Relaxed surfaces of Sc3S6AgLi2 (P31m)

Miller indices refer to the conventional cell with roughly a = 6.5 Å, c = 6.5 Å. A slab's termination, or an adsorbate's site, needn't be the most stable one. Unless it was free, the lattice is the bulk crystal's, which may come from another functional.

A (11-21) slab (4 Ag, 8 Li, 24 S and 12 Sc atoms), relaxed in r2SCAN with the first 15 atoms held:
48
Lattice="9.239 0 0 -2.3657 8.931 0 0 0 26.558" pbc="T T F"
S 5.568 0.455 11.434
S 7.859 3.432 11.434
S 0.858 6.45 11.467
Li 2.62 2.724 13.279
Li 4.911 5.701 13.279
Ag -2.078 8.71 13.305
S 5.035 3.235 13.634
S 2.802 0.273 13.707
S 7.326 6.153 13.707
Sc 5.361 0.599 13.972
Sc 7.667 3.595 13.972
Sc 0.719 6.557 13.99
S 0.911 4.039 14.348
S 3.202 7.016 14.348
S 7.806 1.103 14.381
S 2.843 4.855 7.605
Li 0.438 4.516 7.719
S 5.147 7.897 7.797
S 0.493 2.061 7.89
Ag 7.274 1.398 8.101
Sc -1.677 8.435 8.334
Sc 2.949 2.428 8.403
Sc 5.207 5.479 8.358
S 5.468 2.924 8.515
S -1.453 5.84 8.481
S 0.827 8.849 8.505
Ag 2.44 5.314 9.998
Li 4.845 8.074 10.259
Li 0.327 2.137 10.36
S 5.034 5.636 10.843
S -1.951 8.591 10.776
S 2.729 2.622 10.873
Sc 3.091 0.01 11.022
Sc 7.659 5.941 11.033
Sc 5.386 2.955 11.061
Ag 4.331 3.173 16.139
Li 7.302 6.465 16.181
Li 2.584 0.354 16.438
S 5.1 0.782 16.642
S 0.44 6.781 16.584
S 7.34 3.867 16.665
Sc 7.729 1.15 16.832
Sc 0.729 4.126 16.801
Sc 3.034 7.145 16.768
S 0.804 1.736 17.388
S 5.438 7.582 17.364
S 3.095 4.738 17.574
Li 5.435 5.213 17.869

A (11-21) slab (4 Ag, 8 Li, 24 S and 12 Sc atoms), relaxed in r2SCAN with the first 24 atoms held:
48
Lattice="9.239 0 0 -2.3657 8.931 0 0 0 24.7457" pbc="T T F"
Ag 7.235 1.542 10.39
Li 0.328 4.487 10.364
Li 2.62 7.464 10.364
S 2.744 4.998 10.719
S 0.511 2.037 10.792
S 5.035 7.916 10.792
Sc 3.07 2.362 11.057
Sc 5.376 5.358 11.057
Sc -1.572 8.32 11.076
S -1.38 5.802 11.434
S 0.911 8.779 11.434
S 5.515 2.866 11.467
Li 0.328 2.117 13.279
Ag 2.579 5.126 13.305
Li 4.911 8.071 13.279
S -1.913 8.582 13.634
S 2.744 2.569 13.707
S 5.093 5.621 13.707
Sc 3.085 0.011 13.972
Sc 5.376 2.973 13.99
Sc 7.653 5.946 13.972
S 5.568 0.455 14.348
S 7.859 3.432 14.348
S 0.858 6.45 14.381
S 7.406 1.411 7.744
S 0.423 4.348 7.836
S 2.778 7.409 7.836
Li 5.023 0.909 7.863
Li 7.281 3.843 7.863
Ag 0.362 6.832 8.157
Sc 2.935 4.851 8.305
Sc 0.651 1.877 8.354
S 3.162 2.304 8.373
S 5.456 5.284 8.373
Sc 5.225 7.821 8.354
S -1.533 8.29 8.396
S 2.757 0.27 16.538
S 5.032 3.238 16.515
S 7.318 6.197 16.538
Li 2.569 2.766 16.641
Li 4.858 5.74 16.641
Sc 5.389 0.567 16.827
Sc 7.705 3.576 16.827
Sc 0.735 6.545 16.863
Ag -2.157 8.771 16.858
S 0.772 4.155 17.428
S 3.055 7.121 17.428
S 7.629 1.239 17.622

A (11-22) slab (5 Ag, 10 Li, 30 S and 15 Sc atoms), relaxed in r2SCAN with the first 12 atoms held:
60
Lattice="9.239 0 0 0 11.2697 0 0 0 24.794" pbc="T T F"
S 5.515 0 12.121
S 5.568 3.757 12.069
S 5.568 7.513 12.069
Sc 3.839 1.89 12.247
Sc 3.839 9.379 12.247
Sc 3.854 5.635 12.262
S 1.961 0 12.515
S 2.019 3.709 12.573
S 2.019 7.56 12.573
Li 0.328 1.878 12.684
Ag 0.288 5.635 12.725
Li 0.328 9.391 12.684
S 0.87 0 7.501
S 0.849 3.753 7.478
S 0.849 7.516 7.478
S 6.626 0 7.7
Sc 8.475 1.868 7.908
S 6.67 3.69 7.91
Sc 8.429 5.635 7.857
S 6.67 7.58 7.91
Sc 8.475 9.402 7.908
Li 5.103 1.868 8.159
Li 5.103 9.402 8.159
Ag 5.241 5.635 8.539
S 3.278 1.883 9.748
S 3.278 9.387 9.748
S 3.194 5.635 9.798
Sc 1.581 0 9.901
Sc 1.54 3.738 9.897
Sc 1.54 7.531 9.897
Ag 7 0 10.179
S 8.941 1.894 10.348
Li 7.237 3.732 10.349
S 8.878 5.635 10.27
Li 7.237 7.538 10.349
S 8.941 9.375 10.348
S 7.83 1.875 14.278
S 7.83 9.394 14.278
S 7.758 5.635 14.365
Sc 6.117 0 14.592
Sc 6.09 3.73 14.575
Sc 6.09 7.54 14.575
S 4.191 5.635 14.828
S 4.28 1.896 14.902
S 4.28 9.374 14.902
Li 2.515 3.737 15.048
Li 2.515 7.532 15.048
Ag 2.252 0 15.066
Sc 8.552 1.883 16.649
Sc 8.552 9.387 16.649
Sc 8.552 5.635 16.704
S 0.906 3.76 16.795
S 0.906 7.51 16.795
S 0.885 0 17.063
S 6.656 0 17.131
Ag 5.199 5.635 17.103
Li 5.161 1.853 17.163
S 6.704 3.663 17.21
S 6.704 7.606 17.21
Li 5.161 9.417 17.163

A (0001) slab (6 Ag, 12 Li, 36 S and 18 Sc atoms), relaxed in r2SCAN with the first 18 atoms held:
72
Lattice="11.2697 0 0 5.6348 9.7598 0 0 0 28.0762" pbc="T T F"
Ag 0 0 14.009
Ag 5.635 3.253 14.009
Ag 11.27 6.507 14.009
Li 3.757 0 14.067
Li 7.513 0 14.067
Li 1.878 3.253 14.067
Li 9.391 3.253 14.067
Li 3.757 6.507 14.067
Li 7.513 6.507 14.067
S 3.709 2.142 15.345
S 7.56 2.142 15.345
S 11.27 2.223 15.345
S 9.344 5.395 15.345
S 13.195 5.395 15.345
S 5.635 5.477 15.345
S 7.56 8.648 15.345
S 14.979 8.648 15.345
S 11.27 8.73 15.345
Ag 11.262 0.004 7.798
Li 9.478 3.306 7.842
Li 7.548 6.468 7.829
Li 9.442 9.749 7.829
Li 13.146 9.659 7.842
Ag 5.622 3.261 7.854
S 7.63 2.101 8.685
S 7.609 8.62 8.718
S 3.679 2.099 8.764
S 11.282 2.239 8.803
S 9.374 5.418 8.793
S 5.656 5.524 8.764
S 14.972 8.63 8.803
S 11.265 8.692 8.793
S 13.134 5.43 8.855
Sc 3.674 4.386 10.214
Sc 1.891 1.144 10.32
Sc 11.338 4.369 10.276
Sc 13.155 7.517 10.276
Sc 5.589 7.55 10.32
Sc 9.421 7.574 10.323
Sc 5.617 1.039 10.357
Sc 9.396 1.082 10.358
Sc 7.544 4.376 10.357
S 5.618 3.263 11.555
S 11.262 6.511 11.617
S 5.667 9.741 11.581
S 1.897 3.25 11.668
S 9.4 3.26 11.659
S 3.769 6.491 11.668
S 7.516 6.53 11.662
S 9.372 9.746 11.662
S 13.147 9.75 11.659
Sc 9.417 7.576 16.747
Sc 9.369 1.097 16.814
Sc 1.905 1.085 16.857
Sc 5.645 1.107 16.932
Sc 3.778 4.325 16.918
Sc 7.499 4.318 16.932
Sc 11.27 4.36 16.854
Sc 5.648 7.567 16.857
Sc 13.129 7.579 16.854
S 3.75 0.002 18.221
S 9.425 3.235 18.228
S 13.125 3.234 18.222
S 5.632 3.255 18.189
S 7.508 6.511 18.221
S 11.272 6.505 18.206
S 15.032 6.537 18.222
S 13.18 9.74 18.228
S 11.243 0.015 18.257
Li 11.283 2.218 19.268
Li 14.991 8.64 19.268
Ag 9.381 7.597 19.592
